Relaxed structures: Pca21 ZrO2(100) on I4/mmm Ba2ZrS4(001)

1 cell of ZrO2(100) on 1 of Ba2ZrS4(001), with [001] along [010]; the film is strained by −2.1% and −2.5% in the plane and +1.9% along its normal. The learned potential PET-MAD placed the film on the substrate, for up to three pairs of terminations. DFT then relaxed up to 6 Å on each side of the interface, with the rest of the substrate held and the rest of the film rigid, and the same atoms of each slab alone.

The strained slab of Pca21 ZrO2(100) alone (28 O and 14 Zr atoms), relaxed in r2SCAN+rVV10:
42
Lattice="4.9585 0 0 0 4.9585 0 0 0 32" pbc="T T F"
O 1.409 3.756 6.849
O 3.679 1.214 7.043
Zr 0.14 4.932 7.803
Zr 2.557 2.548 8.004
O 0.994 1.491 8.698
O 3.864 3.857 8.985
O 1.38 3.87 9.489
O 3.386 1.531 9.866
Zr 0.144 2.556 10.462
Zr 2.609 4.887 10.782
O 0.827 0.895 11.349
O 3.864 3.534 11.819
O 1.383 3.519 12.104
O 3.257 0.871 12.625
Zr 0.153 4.877 13.142
Zr 2.633 2.586 13.488
O 0.775 1.634 14.005
O 3.867 3.944 14.573
O 1.388 3.946 14.744
O 3.255 1.635 15.31
Zr 0.153 2.584 15.826
Zr 2.634 4.878 16.174
O 0.78 0.872 16.693
O 3.875 3.52 17.257
O 1.397 3.519 17.428
O 3.257 0.871 17.994
Zr 0.153 4.877 18.512
Zr 2.633 2.586 18.858
O 0.775 1.634 19.374
O 3.862 3.942 19.896
O 1.383 3.93 20.177
O 3.307 1.606 20.646
Zr 0.129 2.577 21.215
Zr 2.623 4.904 21.535
O 0.91 0.974 22.137
O 3.854 3.588 22.512
O 1.376 3.601 23.005
O 3.468 1.008 23.301
Zr 0.079 4.918 23.99
Zr 2.616 2.534 24.187
O 1.207 1.289 24.963
O 3.883 3.709 25.155
